Relaxed crystal structures

ZnGa4ON4 (Cmc21), relaxed in r2SCAN:
{"group": "Cmc2_1", "cell": {"a": 3.193, "b": 27.737, "c": 5.198}, "sites": [["Ga", "4a", 0, 0.0663, 0], ["Zn", "4a", 0, 0.2687, 0.0037], ["Ga", "4a", 0, 0.4669, -0.0009], ["Ga", "4a", 0, 0.6642, 0.0067], ["Ga", "4a", 0, 0.8673, -0.0009], ["N", "4a", 0, 0.0659, 0.3763], ["O", "4a", 0, 0.27, 0.3945], ["N", "4a", 0, 0.4666, 0.376], ["N", "4a", 0, 0.6648, 0.3761], ["N", "4a", 0, 0.8669, 0.3757]]}
